Relaxed surfaces of Ag2AuSi3Ge2P6 (I-42m)

Miller indices refer to the conventional cell with roughly a = 10.2 Å, c = 10.2 Å. A slab's termination, or an adsorbate's site, needn't be the most stable one. Unless it was free, the lattice is the bulk crystal's, which may come from another functional.

A (101) slab (8 Ag, 4 Au, 8 Ge, 24 P and 12 Si atoms), relaxed in r2SCAN with the first 22 atoms held:
56
Lattice="8.832 0 0 2.859 8.3564 0 0 0 27.3647" pbc="T T F"
P 3.729 7.318 11.113
Si 1.557 1.113 11.173
P 3.815 1.085 11.244
Si 10.315 7.373 11.161
P 9.591 5.238 11.267
Au 7.141 5.105 11.501
Ag 4.797 3.429 11.555
P 6.663 0.11 12.957
P 0.852 2.27 12.981
Ag 7.149 2.624 12.969
Ge 2.27 4.275 12.959
Ag 4.797 5.915 12.969
Ge 7.166 7.774 12.979
Au 4.804 3.434 14.437
Ag 7.149 5.11 14.384
P 3.885 1.16 14.671
P 9.684 5.28 14.694
Si 1.631 1.166 14.777
P 3.815 7.379 14.825
Si 10.389 7.426 14.765
Ge 7.289 2.558 15.977
P 3.885 4.395 16.512
P 3.913 0.922 7.332
P 9.678 5.036 7.295
P 6.74 3.155 7.443
Si 7.461 5.268 7.591
Ag 1.481 0.567 7.702
Au 10.692 7.12 7.843
Si 4.61 2.915 7.908
Ge 4.239 6.586 8.851
Si 4.479 0.073 9.322
Si 10.271 4.263 9.307
P 6.731 0.197 9.38
P 9.493 2.166 9.383
P 3.715 4.288 9.385
P 6.606 6.276 9.406
Ge 7.133 2.554 9.878
P 6.683 6.379 16.548
Si 4.591 0.13 16.552
P 6.837 0.201 16.578
P 0.825 2.203 16.591
Si 1.635 4.307 16.558
Ge 4.348 6.723 17.092
P 6.785 3.289 18.298
Si 4.542 3.313 18.435
P 3.975 1.117 18.47
P 9.763 5.206 18.481
Si 7.511 5.424 18.461
Au 1.546 0.879 18.643
Ag 10.927 7.422 18.6
Ag 7.891 1.576 19.732
Ag 4.594 6.488 19.807
Ge 1.534 3.275 19.915
Ge 8.434 8.333 19.945
P 3.747 4.115 20.306
P 7.083 6.435 20.365

A (110) slab (8 Ag, 4 Au, 8 Ge, 24 P and 12 Si atoms), relaxed in r2SCAN:
56
Lattice="8.832 0 0 -3.1139 8.2648 0 0 0 28.9478" pbc="T T F"
P 6.555 5.809 7.511
P 0.739 3.15 7.873
P 5.995 2.261 7.993
Si -1.387 3.857 8.504
Ge 4.352 6.272 8.483
Si 7.247 0.629 8.902
Si -1.419 7.347 8.921
P 0.767 7.335 8.896
P 0.607 1.288 9.074
Ag 1.97 4.917 9.289
Ag 4.248 3.041 9.622
Ge 4.108 0.55 10.702
Ge -0.852 4.47 10.847
P -2.303 6.394 10.837
P 6.451 0.028 10.931
Au 1.852 2.385 10.92
Au 4.08 5.926 11.059
Ag 1.45 5.011 12.127
Ag 3.992 3.493 12.406
P 6.539 3.332 12.494
Si 7.284 1.221 12.634
P 0.565 7.389 12.642
Si -1.665 7.431 12.705
P 0.711 1.288 12.784
Ge 4.017 6.082 13.831
Si -1.61 4.284 14.436
P 6.625 0.112 14.482
Si 4.363 0.152 14.512
P 3.483 2.227 14.475
P 0.652 4.244 14.466
P 6.342 6.359 14.473
Ge 1.158 1.949 15.117
Si 4.308 3.298 16.243
P 3.57 5.421 16.164
P 6.538 3.256 16.306
Si 1.311 5.353 16.314
P 0.567 7.465 16.453
Ag -1.981 7.626 16.541
Ag 7.422 0.879 16.821
Au 1.221 1.794 17.889
P 0.478 4.161 18.016
Au 4.711 6.517 18.028
Ge 5.121 0.337 18.101
P 3.67 2.261 18.111
Ge 6.967 4.682 18.245
Ag -1.725 7.173 19.326
Ag 7.943 0.784 19.658
P 3.466 5.42 19.874
Si 4.554 3.214 20.026
Si 1.274 4.762 20.046
P 6.739 3.202 20.052
Si 1.472 7.989 20.443
Ge 1.493 2.139 20.464
P 0.022 6.393 20.955
P 3.598 7.283 21.075
P 3.696 1.677 21.436

A (101) slab (16 Ag, 8 Au, 16 Ge, 48 P and 24 Si atoms), relaxed in r2SCAN with the first 46 atoms held:
112
Lattice="10.2716 0 0 0 14.3704 0 0 0 28.8207" pbc="T T F"
Au 0 5.592 11.501
Au 5.136 12.777 11.501
Ag 5.136 1.289 11.555
Ag 0 8.474 11.555
P 1.351 1.7 12.957
Ge 7.293 2.852 12.959
Ge 2.158 4.02 12.979
P 6.487 5.172 12.981
Ag 2.022 7.029 12.969
Ag 8.249 7.029 12.969
P 6.487 8.885 12.957
Ge 2.158 10.038 12.959
Ge 7.293 11.205 12.979
P 1.351 12.357 12.981
Ag 3.113 14.214 12.969
Ag 7.158 14.214 12.969
Au 5.136 1.28 14.437
Ag 0 5.583 14.384
Au 0 8.465 14.437
Ag 5.136 12.768 14.384
P 3.82 3.35 14.671
P 8.936 3.421 14.694
P 8.956 10.535 14.671
P 3.8 10.606 14.694
Si 0 1.601 14.765
Si 5.136 5.181 14.777
P 3.785 6.976 14.825
Si 5.136 8.786 14.765
Si 0 12.366 14.777
P 8.921 14.161 14.825
Ge 8.114 6.953 15.977
Ge 2.978 14.138 15.977
P 6.452 1.469 16.512
P 1.336 5.225 16.538
P 1.316 8.654 16.512
P 6.471 12.411 16.538
P 1.336 1.49 16.584
Si 2.585 3.358 16.561
Si 7.687 3.358 16.561
P 6.452 5.247 16.61
P 6.471 8.675 16.584
Si 2.551 10.543 16.561
Si 7.721 10.543 16.561
P 1.316 12.432 16.61
Ge 2.978 6.947 17.145
Ge 8.114 14.133 17.145
P 8.667 10.492 7.291
P 3.477 10.968 7.26
P 3.739 0.077 7.438
P 8.906 7.011 7.432
P 9.061 3.369 7.559
P 3.89 3.724 7.578
Ag 9.867 12.557 7.727
Au 4.856 9.19 7.867
Si 4.858 1.876 8.044
Si 9.965 8.861 7.964
Si 4.799 12.598 7.96
Si 10.015 5.212 8.072
Ge 3.075 7.151 8.743
Ge 8.132 14.243 8.798
P 1.222 1.699 9.216
P 6.382 5.31 9.236
Si 2.588 3.493 9.349
Si 7.767 3.539 9.337
Si 7.698 10.641 9.312
Si 2.545 10.764 9.325
P 6.56 1.616 9.395
P 6.504 8.734 9.422
P 1.37 8.83 9.384
P 1.322 12.635 9.416
P 6.459 12.56 9.422
P 1.423 5.448 9.455
Ge 2.925 0.044 9.901
Ge 8.102 6.942 9.893
Si 0.025 1.729 11.126
Si 5.158 5.238 11.138
P 3.785 7.053 11.103
P 8.91 14.3 11.123
Si 5.12 8.85 11.191
P 3.802 10.698 11.231
P 8.924 10.654 11.22
Si 10.246 12.487 11.203
P 3.778 3.449 11.271
P 8.93 3.525 11.291
P 8.973 6.903 18.309
P 3.868 14.174 18.32
P 8.979 3.329 18.386
P 3.816 3.365 18.386
Si 0.095 5.121 18.427
Si 0.035 8.722 18.444
Si 5.183 12.341 18.438
Ag 9.97 1 18.536
Si 5.246 1.606 18.466
Au 4.779 5.631 18.458
P 8.837 10.452 18.509
P 3.751 10.575 18.461
Au 10.061 12.511 18.562
Ag 5.062 8.403 18.737
Ag 7.044 6.346 19.834
Ge 1.774 11.166 19.783
Ag 2.717 7.034 19.911
Ge 6.879 9.948 19.914
Ag 1.895 13.858 19.854
Ag 7.776 14.056 19.894
P 1.148 8.966 20.334
P 6.305 1.762 20.423
Ge 7.733 3.657 20.404
P 1.035 5.161 20.434
P 6.225 12.135 20.368
Ge 2.726 3.574 20.53
Au 0.963 1.859 20.747
Ag 5.228 4.39 20.885

A (112) slab (12 Ag, 6 Au, 12 Ge, 36 P and 18 Si atoms), relaxed in r2SCAN with the first 31 atoms held:
84
Lattice="8.832 0 0 0 14.5262 0 0 0 27.5516" pbc="T T F"
P 2.355 7.263 11.602
P 2.424 3.621 11.73
P 2.424 10.905 11.73
Au 4.282 0 12.087
Si 1.631 5.459 12.75
Si 1.631 9.067 12.75
P 8.234 1.732 12.777
P 8.217 5.531 12.764
P 8.217 8.995 12.764
P 8.234 12.794 12.777
Ag 1.938 1.43 12.962
Ag 1.938 13.096 12.962
P 5.272 3.621 13.7
P 5.416 7.263 13.72
P 5.272 10.905 13.7
Ge 6.816 0 13.787
Si 7.53 3.632 13.776
Si 7.53 10.895 13.776
Ge 7.771 7.263 14.447
Ag 4.29 1.43 14.589
Ag 4.29 13.096 14.589
Si 4.597 5.459 14.802
Si 4.597 9.067 14.802
P 2.342 5.402 14.891
P 2.342 9.124 14.891
Au 1.945 0 15.465
Ge 1.921 3.051 15.501
Ge 1.921 11.475 15.501
P 8.328 0 15.734
P 8.397 3.642 15.862
P 8.397 10.884 15.862
P 4.877 0 7.181
P 5.184 3.646 7.494
P 5.184 10.88 7.494
Ge 7.246 2.598 7.574
Ge 7.246 11.928 7.574
Au 7.169 0 7.75
P 2.113 5.495 8.383
P 2.113 9.031 8.383
Si 4.412 1.808 8.476
Si 4.412 12.719 8.476
P 2.17 1.768 8.568
P 2.17 12.758 8.568
Ag 4.571 5.552 9.055
Ag 4.571 8.975 9.055
Ge 1.029 7.263 9.547
Si 1.587 3.7 9.593
P 8.132 3.681 9.569
Si 1.587 10.826 9.593
P 8.132 10.845 9.569
P 8.368 0 9.764
Ge 1.908 0 10.21
Ag 7.122 5.846 10.436
Ag 7.122 8.68 10.436
P 5.169 1.817 10.687
Si 7.432 1.85 10.69
P 5.169 12.709 10.687
Si 7.432 12.676 10.69
Au 4.791 7.263 11.307
Ge 4.774 4.134 11.367
Ge 4.774 10.392 11.367
Au 1.157 7.263 15.915
P 5.331 1.772 16.9
Si 7.576 1.826 16.895
Ag 7.754 5.846 16.9
Ag 7.754 8.68 16.9
Si 7.576 12.7 16.895
P 5.331 12.754 16.9
P 5.273 5.477 16.971
P 5.273 9.049 16.971
P 2.538 3.605 17.863
P 2.538 10.922 17.863
P 2.569 0 17.993
Si 4.789 3.583 18.224
Ag 1.678 5.884 18.214
Ge 4.156 7.263 18.161
Ag 1.678 8.642 18.214
Si 4.789 10.943 18.224
Si 1.446 1.833 18.51
Si 1.446 12.693 18.51
Ge 5.066 0 18.585
P 8.202 2.261 19.064
P 8.202 12.266 19.064
Au 7.754 0 19.463

A (211) slab (12 Ag, 6 Au, 12 Ge, 36 P and 18 Si atoms), relaxed in r2SCAN with the first 33 atoms held:
84
Lattice="8.832 0 0 -0.2548 14.3682 0 0 0 27.8212" pbc="T T F"
Ge 4.175 4.251 11.482
Ge 4.052 10.268 11.494
P 6.571 7.25 11.732
P 6.408 10.878 11.821
P 6.53 3.623 11.85
Ag 4.797 0.085 12.265
P 0.759 1.796 12.921
Si 7.349 5.469 12.859
P 0.771 5.574 12.864
P 0.701 9.002 12.895
Si 7.275 9.073 12.866
P 0.598 12.736 12.921
Au 7.141 1.563 13.057
Ag 6.894 13.049 13.088
P 3.729 3.674 13.827
P 3.631 10.93 13.83
Ge 2.27 0.116 13.905
Si 1.483 3.698 13.897
P 3.549 7.302 13.891
Si 1.376 10.882 13.925
Ge 1.193 7.289 14.584
Ag 4.797 1.531 14.733
Au 4.55 13.017 14.764
P 6.674 5.448 15.003
Si 4.416 5.507 14.955
Si 4.342 9.111 14.962
P 6.588 9.16 15.017
Ag 7.149 0.127 15.556
Ge 7.166 3.137 15.671
Ge 7.034 11.488 15.66
P 0.852 0.119 15.91
P 0.69 3.747 15.999
P 0.557 10.86 16.028
P 4.032 0.06 7.324
P 3.574 10.79 7.529
Ge 1.676 2.679 7.609
P 3.755 3.692 7.564
Ge 1.462 11.77 7.625
Ag 1.638 0.042 7.659
P 6.778 5.497 8.498
P 6.564 8.994 8.488
Si 4.51 1.864 8.597
Si 4.29 12.635 8.59
P 6.77 1.814 8.673
P 6.543 12.705 8.655
Ag 4.322 5.653 9.105
Au 4.176 9.045 9.114
Ge 7.783 7.296 9.638
P 0.818 3.713 9.656
Si 7.359 3.724 9.708
P 0.614 10.751 9.664
Si 7.166 10.798 9.675
P 0.643 0.046 9.863
Ge 7.108 0.077 10.325
Ag 1.441 8.42 10.338
Au 1.931 5.669 10.626
Si 1.536 1.896 10.802
P 3.785 1.92 10.801
Si 1.336 12.577 10.803
P 3.587 12.583 10.79
Ag 4.025 7.4 11.39
Ag 7.894 7.336 16.074
Au 1.369 8.77 16.927
P 3.648 12.74 17.042
P 3.826 1.903 17.051
Si 1.571 1.955 17.061
P 3.786 5.525 17.144
Ag 1.294 5.931 17.107
Si 1.387 12.687 17.068
P 3.751 9.053 17.162
P 6.445 10.936 18.015
P 6.58 3.743 18.055
P 6.639 0.176 18.285
Si 4.328 3.677 18.404
Au 7.267 6.007 18.359
Ge 4.903 7.253 18.402
Ag 7.419 8.714 18.392
Si 4.192 10.961 18.402
Ge 4.161 0.142 18.705
Si 7.532 12.707 18.682
Si 7.74 2.024 18.75
P 0.987 2.439 19.209
P 0.765 12.286 19.219
Ag 1.632 0.182 19.753

A (100) slab (8 Ag, 4 Au, 8 Ge, 24 P and 12 Si atoms), relaxed in r2SCAN with the first 22 atoms held:
56
Lattice="10.0501 0 0 0 10.2716 0 0 0 24.0001" pbc="T T F"
Si 2.513 0 10.313
Si 7.538 0 10.313
Si 0 2.585 10.313
Ag 5.025 3.113 10.313
Au 2.971 5.136 10.313
Au 7.079 5.136 10.313
Ag 5.025 7.158 10.313
Si 0 7.687 10.313
P 6.315 1.351 11.649
P 8.694 3.82 11.629
P 1.356 6.452 11.629
P 3.735 8.921 11.649
P 1.29 1.336 11.664
P 8.76 8.936 11.664
Ag 5.025 5.136 12.336
Ge 2.928 2.978 12.471
Ge 7.122 7.293 12.471
Si 5.025 0 12.898
Si 0 5.136 12.864
Ge 7.953 2.158 13.292
Ge 2.097 8.114 13.292
Ag 0 0 13.427
Ge 1.865 2.027 7.424
Ge 8.229 8.404 7.508
Si 0.325 5.473 7.636
Ag 0.078 0.034 7.794
Ge 6.864 2.854 8.028
Si 5.572 0.812 8.166
Ge 2.489 6.625 8.167
Ag 5.003 5.155 8.424
P 1.292 3.813 8.933
P 8.737 6.494 8.933
P 6.308 9.051 8.863
P 3.593 1.421 8.973
P 8.619 1.475 8.965
P 1.474 8.74 8.972
P 6.318 3.765 13.84
P 3.727 6.5 13.841
P 3.735 1.356 14.236
P 1.329 3.852 14.221
P 8.709 6.424 14.206
P 6.314 8.916 14.245
Au 7.993 0.101 15.288
Ag 9.998 2.024 15.344
Ag 0.042 8.254 15.346
Au 2.054 10.178 15.286
Si 5.207 2.69 15.414
Si 7.411 4.921 15.378
Si 2.63 5.354 15.388
Si 4.842 7.584 15.414
P 6.838 1.746 16.726
P 4.215 4.33 16.718
P 5.83 5.941 16.716
P 3.208 8.532 16.716
P 8.324 3.32 16.753
P 1.719 6.958 16.756

A (111) slab (16 Ag, 8 Au, 16 Ge, 48 P and 24 Si atoms), relaxed in r2SCAN with the first 56 atoms held:
112
Lattice="14.3704 0 0 7.0286 12.5343 0 0 0 24.7745" pbc="T T F"
P 11.02 6.455 10.143
P 7.446 0.14 10.151
P 5.716 3.348 10.217
P 9.145 3.35 10.249
P 7.394 6.338 10.249
P 3.764 6.426 10.151
P 3.82 0.081 10.297
P 11.076 0.077 10.267
P 1.939 3.292 10.297
P 12.881 3.323 10.287
P 5.485 9.623 10.267
P 9.199 9.609 10.287
Ge 14.602 5.017 10.731
Au 13.091 7.668 10.706
Ag 15.973 7.698 10.662
Ag 14.527 10.166 10.662
Ge 11.518 10.283 10.731
Ge 17.536 10.272 10.747
Si 5.651 1.22 10.964
Si 9.256 1.213 10.974
Si 3.828 4.332 10.964
Si 11.013 4.36 10.984
Si 5.585 7.48 10.974
Si 9.19 7.473 10.984
Au 1.75 1.025 11.243
Ag 13.238 0.994 11.287
Ag 7.342 11.06 11.287
Ge 7.423 4.348 11.688
P 14.631 4.349 13.094
P 10.949 10.635 13.094
P 18.206 10.664 13.087
P 5.642 1.297 13.21
P 9.355 1.284 13.23
P 3.891 4.286 13.21
P 11.005 4.289 13.24
P 5.695 7.532 13.23
P 9.124 7.501 13.24
P 12.902 7.557 13.16
P 16.33 7.558 13.193
P 14.58 10.547 13.193
Ag 14.684 1.841 13.605
Ag 8.787 11.907 13.605
Au 20.276 11.876 13.649
Ge 3.322 1.946 13.69
Ge 11.675 1.957 13.674
Ge 7.417 9.226 13.674
Si 12.836 5.428 13.908
Si 16.441 5.421 13.918
Si 11.013 8.541 13.908
Si 18.198 8.569 13.927
Si 12.77 11.689 13.918
Si 16.375 11.682 13.927
Ag 7.498 2.735 14.23
Ag 6.053 5.203 14.23
Au 8.935 5.233 14.186
Ge 14.608 8.557 14.631
P 3.627 2.125 6.916
P 12.885 5.264 6.923
P 10.893 8.665 6.923
P 10.893 2.175 7.118
P 16.296 5.371 7.079
P 7.225 8.438 7.118
P 17.961 8.567 7.091
P 16.257 11.476 7.091
P 12.655 11.587 7.079
P 14.522 2.185 7.25
P 9.009 11.598 7.25
P 19.877 11.643 7.218
Ge 7.451 0.345 7.76
Ge 3.945 6.33 7.76
Ge 11.404 6.68 7.848
Ag 8.529 2.705 7.87
Au 5.445 3.189 7.94
Ag 6.531 6.116 7.87
Si 3.851 0.115 7.983
Si 10.974 0.103 7.986
Si 1.984 3.303 7.983
Si 12.667 3.258 8.016
Si 5.457 9.521 7.986
Si 9.037 9.455 8.016
Ag 14.537 6.755 8.287
Ag 13.002 9.375 8.287
Au 15.967 9.353 8.301
Ge 0.227 0.133 8.482
P 11.104 2.236 16.026
P 7.381 8.592 16.026
P 3.864 2.263 16.061
P 19.961 11.692 16.093
P 14.684 2.264 16.198
P 12.652 5.429 16.175
P 16.641 5.386 16.191
P 10.923 8.38 16.175
P 18.323 8.37 16.196
P 9.156 11.7 16.198
P 12.837 11.881 16.191
P 16.262 11.888 16.196
Au 5.939 3.479 16.387
Ag 8.897 3.46 16.46
Ge 10.298 6.032 16.453
Ag 7.37 6.068 16.46
Au 16.269 9.53 16.52
Ag 14.67 6.841 16.619
Ag 13.142 9.45 16.619
Ge 7.479 0.972 16.807
Ge 4.505 6.048 16.807
Si 12.841 3.288 16.938
Si 9.148 9.592 16.938
Si 3.907 0.244 17.046
Si 2.124 3.288 17.046
Si 11.177 0.228 17.056
Si 5.666 9.637 17.056
Ge 0.282 0.165 17.585
